Relaxed structures: AuAgGe4P4

In AuAgGe4P4, a fraction x of the Ag atoms was replaced by Cu. Every composition used one cell of 20 atoms with 2 of these sites, and the atoms and the lattice relaxed.

AuAgGe4P4 (P2/c), relaxed in r2SCAN (VASP):
{"group": "P2/c", "cell": {"a": 6.38, "b": 3.994, "c": 16.458, "beta": 111.62}, "sites": [["Ag", "2f", 0.5, 0.4177, 0.75], ["Au", "2b", 0.5, 0.5, 0], ["Ge", "4g", 0.0734, 0.4885, 0.4392], ["Ge", "4g", 0.4981, 0.0083, 0.6038], ["P", "4g", 0.142, 0.0089, 0.6303], ["P", "4g", 0.1955, 0.1869, 0.2613]]}

AuAgGe4P4 (P2/c), relaxed in PBEsol (VASP):
{"group": "P2/c", "cell": {"a": 6.369, "b": 3.94, "c": 16.192, "beta": 111.19}, "sites": [["Ag", "2f", 0.5, 0.4115, 0.75], ["Au", "2b", 0.5, 0.5, 0], ["Ge", "4g", 0.0757, 0.4815, 0.438], ["Ge", "4g", 0.4954, 0.0091, 0.6043], ["P", "4g", 0.1424, 0.0164, 0.6331], ["P", "4g", 0.1985, 0.2049, 0.2648]]}

Au2CuAgGe8P8 (P2), relaxed in PBEsol (VASP):
{"group": "P2", "cell": {"a": 6.36, "b": 3.824, "c": 15.246, "beta": 91.96}, "sites": [["Ag", "1b", 0, 0.4044, 0.5], ["Au", "2e", 0.2596, 0.5027, 0.7494], ["Cu", "1c", 0.5, 0.604, 0], ["Ge", "2e", 0.0864, 0.4667, 0.1699], ["Ge", "2e", 0.1495, 0.0106, 0.6434], ["Ge", "2e", 0.3632, 0.5015, 0.296], ["Ge", "2e", 0.3835, 0.9781, 0.857], ["P", "2e", 0.208, 0.2671, 0.9694], ["P", "2e", 0.2363, 0.998, 0.3747], ["P", "2e", 0.2529, 0.9673, 0.0959], ["P", "2e", 0.3189, 0.8037, 0.5082]]}

AuCuGe4P4 (P2/c), unstable to distortion according to a learned potential, relaxed in PBEsol (VASP):
{"group": "P2/c", "cell": {"a": 6.435, "b": 3.738, "c": 16.116, "beta": 111.36}, "sites": [["Au", "2b", 0.5, 0.5, 0], ["Cu", "2f", 0.5, 0.3912, 0.75], ["Ge", "4g", 0.074, 0.4811, 0.4358], ["Ge", "4g", 0.4788, 0.024, 0.6089], ["P", "4g", 0.1506, 0.0154, 0.647], ["P", "4g", 0.2343, 0.2733, 0.2772]]}

AuCuGe4P4 (P2/c), unstable to distortion according to a learned potential, relaxed in GAM (VASP):
{"group": "P2/c", "cell": {"a": 6.884, "b": 3.786, "c": 17.017, "beta": 111.04}, "sites": [["Au", "2b", 0.5, 0.5, 0], ["Cu", "2e", 0, 0.4218, 0.25], ["Ge", "4g", 0.1809, 0.486, 0.5615], ["Ge", "4g", 0.2636, 0.0331, 0.3856], ["P", "4g", 0.1067, 0.0109, 0.1371], ["P", "4g", 0.2736, 0.2062, 0.7589]]}
